Relaxed structures: Pbcn CaB2O4(001) on P-4m2 AlInAs2(100) [zincblende (110)]

1 cell of CaB2O4(001) on 2 of AlInAs2(100), with [010] along [010]; the film is strained by +1.5% and −3.2% in the plane and −0.1% along its normal. The learned potential PET-MAD placed the film on the substrate, for up to three pairs of terminations. DFT then relaxed up to 6 Å on each side of the interface, with the rest of the substrate held and the rest of the film rigid, and the same atoms of each slab alone.

The interface (12 Al, 24 As, 24 B, 12 Ca, 12 In and 48 O atoms), relaxed in r2SCAN+rVV10:
132
Lattice="4.1398 0 0 0 11.7964 0 0 0 56" pbc="T T F"
As 2.068 4.077 6.948
As 2.068 9.975 6.948
In 4.138 5.458 7.603
In 4.138 11.357 7.603
Al 2.072 2.947 9.13
Al 2.072 8.846 9.13
As 0.001 1.599 9.194
As 0.001 7.498 9.194
As 2.074 4.267 11.252
In 0.004 5.884 11.29
As 2.074 10.165 11.252
In 0.004 11.782 11.29
As 0 1.601 13.335
Al 2.07 2.949 13.335
As 0 7.499 13.335
Al 2.07 8.847 13.335
In 0 0 15.405
As 2.07 4.297 15.405
In 0 5.898 15.405
As 2.07 10.195 15.405
As 0 1.601 17.475
Al 2.07 2.949 17.475
As 0 7.499 17.475
Al 2.07 8.847 17.475
In 0 0 19.545
As 2.07 4.297 19.545
In 0 5.898 19.545
As 2.07 10.195 19.545
As 0 1.601 21.615
Al 2.07 2.949 21.615
As 0 7.499 21.615
Al 2.07 8.847 21.615
In 0 0 23.685
As 2.07 4.297 23.685
In 0 5.898 23.685
As 2.07 10.195 23.685
Al 2.07 8.783 25.68
As 0.009 1.631 25.767
Al 2.078 2.989 25.798
As 0 7.419 25.811
As 2.078 10.292 27.606
In 0.003 0.059 27.867
As 2.082 4.22 27.983
In 0.016 5.835 27.956
Al 2.129 8.563 29.236
Al 2.06 2.61 29.948
As 0.062 7.544 30.047
As 4.13 1.263 30.136
O 2.066 3.443 31.555
B 1.565 4.62 31.998
O 0.222 4.663 32.285
O 2.282 5.745 32.279
B 3.648 5.844 32.567
Ca 3.911 2.317 32.962
O 4.048 6.925 33.178
Ca 1.878 8.089 33.257
O 2.238 10.77 33.509
B 1.535 0.151 33.691
O 0.161 11.786 33.745
O 1.962 1.417 33.808
B 3.594 10.593 33.785
O 4.026 9.377 34.067
O 3.887 3.369 35.021
B 0.189 4.572 35.379
O 1.89 7.178 35.355
O 1.562 4.742 35.453
B 2.285 5.923 35.513
O 3.628 5.693 35.772
Ca 2.013 2.344 36.062
Ca 4.054 8.237 36.124
O 1.597 11.725 36.635
B 0.232 0.111 36.837
O 3.667 10.723 36.812
B 2.294 10.542 36.86
O 3.952 1.359 37.019
O 1.851 9.313 37.064
O 2.027 3.385 38.199
O 4.097 7.219 38.198
B 1.596 4.62 38.4
B 3.666 5.983 38.4
O 0.228 4.801 38.539
O 2.297 5.803 38.53
Ca 1.88 8.252 39.149
Ca 3.952 2.352 39.155
O 2.298 10.699 39.77
O 0.231 11.7 39.771
B 1.598 0.085 39.906
B 3.667 10.52 39.902
O 2.026 1.323 40.106
O 4.097 9.283 40.105
O 1.869 7.22 41.243
O 3.94 3.381 41.251
B 0.231 4.618 41.45
B 2.302 5.985 41.447
O 1.599 4.803 41.581
O 3.669 5.8 41.581
Ca 2.014 2.352 42.203
Ca 4.085 8.25 42.199
O 3.667 10.698 42.824
O 1.595 11.699 42.814
B 0.227 0.085 42.953
B 2.298 10.517 42.951
O 3.94 1.322 43.157
O 1.87 9.28 43.15
O 2.027 3.385 44.296
O 4.097 7.219 44.296
B 1.59 4.624 44.458
B 3.66 5.98 44.459
O 0.221 4.797 44.572
O 2.291 5.808 44.561
Ca 1.89 8.22 45.249
Ca 3.961 2.384 45.254
O 2.298 10.7 45.85
O 0.228 11.701 45.855
B 1.595 0.085 45.984
B 3.665 10.519 45.982
O 2.024 1.326 46.182
O 4.093 9.279 46.18
O 3.915 3.486 47.304
O 1.843 7.111 47.295
B 0.219 4.651 47.743
B 2.289 5.948 47.739
O 1.578 4.784 48.017
O 3.647 5.816 48.014
Ca 2.068 2.257 48.262
Ca 4.139 8.342 48.257
B 0.322 0.105 49.031
O 4.052 1.363 49.035
O 1.983 9.235 49.026
B 2.392 10.492 49.027
O 3.767 10.7 48.99
O 1.696 11.693 48.982

The strained slab of Pbcn CaB2O4(001) alone (24 B, 12 Ca and 48 O atoms), relaxed in r2SCAN+rVV10:
84
Lattice="4.1398 0 0 0 11.7964 0 0 0 30.24" pbc="T T F"
O 1.926 3.318 6.753
B 1.516 4.575 6.77
O 0.14 4.782 6.823
O 2.209 5.777 6.808
B 3.586 5.984 6.771
O 3.997 7.24 6.757
Ca 3.903 2.427 7.53
Ca 1.835 8.132 7.53
O 2.34 10.66 7.764
O 0.27 11.695 7.764
B 1.63 0.027 8.048
B 3.7 10.531 8.048
O 2.077 1.186 8.502
O 0.008 9.373 8.503
O 3.94 3.358 9.605
O 1.872 7.195 9.602
B 0.232 4.596 9.818
B 2.302 5.957 9.817
O 1.599 4.774 9.951
O 3.669 5.779 9.958
Ca 2.014 2.296 10.555
Ca 4.083 8.258 10.553
O 1.619 11.68 11.244
B 0.248 0.063 11.35
B 2.318 10.492 11.347
O 3.689 10.671 11.251
O 3.957 1.307 11.502
O 1.887 9.247 11.496
O 2.031 3.361 12.643
O 4.101 7.196 12.643
B 1.6 4.597 12.845
B 3.67 5.959 12.844
O 0.232 4.778 12.984
O 2.301 5.779 12.974
Ca 3.956 2.329 13.599
Ca 1.884 8.228 13.594
O 2.301 10.675 14.214
O 0.234 11.677 14.215
B 1.602 0.062 14.35
B 3.671 10.496 14.347
O 4.101 9.26 14.549
O 2.03 1.299 14.55
O 3.944 3.357 15.696
O 1.872 7.196 15.688
B 0.234 4.594 15.894
B 2.305 5.961 15.892
O 1.603 4.78 16.026
O 3.673 5.776 16.026
Ca 2.018 2.328 16.647
Ca 4.088 8.226 16.643
O 3.671 10.675 17.268
O 1.599 11.675 17.259
B 0.231 0.062 17.398
B 2.301 10.494 17.395
O 3.944 1.298 17.601
O 1.874 9.256 17.595
O 2.031 3.361 18.74
O 4.101 7.196 18.74
B 1.594 4.601 18.903
B 3.663 5.957 18.903
O 0.225 4.774 19.016
O 2.295 5.784 19.006
Ca 3.965 2.36 19.699
Ca 1.893 8.196 19.693
O 2.301 10.676 20.294
O 0.231 11.677 20.299
B 1.598 0.061 20.428
B 3.668 10.496 20.427
O 2.027 1.302 20.627
O 4.097 9.255 20.624
O 3.918 3.462 21.748
O 1.846 7.087 21.739
B 0.223 4.628 22.187
B 2.292 5.924 22.183
O 1.582 4.761 22.462
O 3.651 5.792 22.459
Ca 2.072 2.234 22.707
Ca 0.003 8.319 22.701
O 3.771 10.677 23.435
O 1.7 11.669 23.427
B 0.325 0.082 23.475
O 4.056 1.339 23.479
O 1.986 9.212 23.47
B 2.395 10.469 23.472

The interface (12 Al, 24 As, 24 B, 12 Ca, 12 In and 48 O atoms), relaxed in r2SCAN+rVV10:
132
Lattice="4.1398 0 0 0 11.7964 0 0 0 56" pbc="T T F"
As 4.136 1.471 6.832
As 4.136 7.369 6.832
Al 2.066 2.555 7.575
Al 2.066 8.454 7.575
In 0.002 0.035 9.064
In 0.002 5.933 9.064
As 2.07 4.321 9.242
As 2.07 10.22 9.242
As 0 1.577 11.229
As 0 7.475 11.229
Al 2.07 2.933 11.285
Al 2.07 8.831 11.285
In 0 0 13.328
As 2.07 4.297 13.328
In 0 5.898 13.328
As 2.07 10.195 13.328
As 0 1.601 15.397
Al 2.07 2.949 15.397
As 0 7.499 15.397
Al 2.07 8.847 15.397
In 0 0 17.467
As 2.07 4.297 17.467
In 0 5.898 17.467
As 2.07 10.195 17.467
As 0 1.601 19.537
Al 2.07 2.949 19.537
As 0 7.499 19.537
Al 2.07 8.847 19.537
In 0 0 21.607
As 2.07 4.297 21.607
In 0 5.898 21.607
As 2.07 10.195 21.607
As 0 1.601 23.677
Al 2.07 2.949 23.677
As 0 7.499 23.677
Al 2.07 8.847 23.677
In 4.134 5.856 25.698
As 2.074 10.226 25.741
In 0.005 0.039 25.794
As 2.066 4.245 25.764
As 4.129 7.565 27.71
Al 2.055 8.9 27.832
Al 2.087 2.924 27.883
As 0.013 1.549 27.97
In 0.046 5.574 29.291
In 4.119 11.417 29.793
As 2.115 4.221 29.977
As 2.049 9.873 30.053
O 4.072 0.29 31.933
B 3.609 1.506 32.27
O 2.254 1.61 32.52
O 0.175 2.665 32.462
B 1.546 2.807 32.675
Ca 1.854 11.024 33.043
O 1.955 3.977 33.099
Ca 3.945 5.027 33.397
O 0.204 7.605 33.556
O 2.267 8.639 33.674
B 3.642 8.789 33.743
B 1.56 7.464 33.86
O 4.085 10.027 33.957
O 1.998 6.29 34.275
O 1.846 0.185 35.16
O 3.951 4.014 35.435
B 2.28 1.401 35.475
O 3.651 1.574 35.582
B 0.223 2.762 35.584
O 1.58 2.552 35.774
Ca 4.094 10.956 36.169
Ca 1.988 5.078 36.26
O 3.674 8.531 36.749
B 0.234 7.355 36.998
O 1.606 7.538 36.999
B 2.314 8.721 36.978
O 1.895 9.97 37.142
O 3.932 6.121 37.183
O 4.104 0.197 38.314
O 2.033 4.032 38.314
B 3.673 1.433 38.516
B 1.602 2.796 38.516
O 0.234 2.615 38.646
O 2.304 1.614 38.655
Ca 3.956 5.065 39.265
Ca 1.889 10.961 39.271
O 0.234 7.512 39.886
O 2.307 8.513 39.887
B 1.603 7.332 40.018
B 3.675 8.694 40.021
O 2.033 6.096 40.221
O 4.102 9.932 40.222
O 1.877 0.194 41.367
O 3.945 4.032 41.359
B 2.307 1.431 41.566
B 0.238 2.797 41.563
O 3.676 1.616 41.697
O 1.606 2.613 41.697
Ca 2.021 5.063 42.315
Ca 4.09 10.961 42.319
O 1.603 7.511 42.94
O 3.671 8.511 42.93
B 0.234 7.33 43.066
B 2.304 8.694 43.069
O 3.946 6.093 43.266
O 1.877 9.931 43.272
O 4.104 0.197 44.412
O 2.033 4.032 44.411
B 3.666 1.437 44.574
B 1.596 2.793 44.575
O 2.297 1.61 44.688
O 0.227 2.62 44.677
Ca 3.966 5.032 45.365
Ca 1.898 10.993 45.37
O 0.234 7.513 45.966
O 2.304 8.514 45.971
B 1.601 7.332 46.098
B 3.671 8.694 46.1
O 2.03 6.091 46.296
O 4.1 9.935 46.298
O 1.851 0.299 47.42
O 3.919 3.924 47.411
B 2.296 1.464 47.859
B 0.225 2.761 47.855
O 3.654 1.597 48.133
O 1.584 2.628 48.13
Ca 2.076 5.155 48.373
Ca 0.005 10.867 48.378
O 4.059 6.048 49.141
B 0.328 7.305 49.143
O 1.703 7.513 49.106
O 3.773 8.505 49.098
B 2.398 8.714 49.147
O 1.988 9.972 49.151
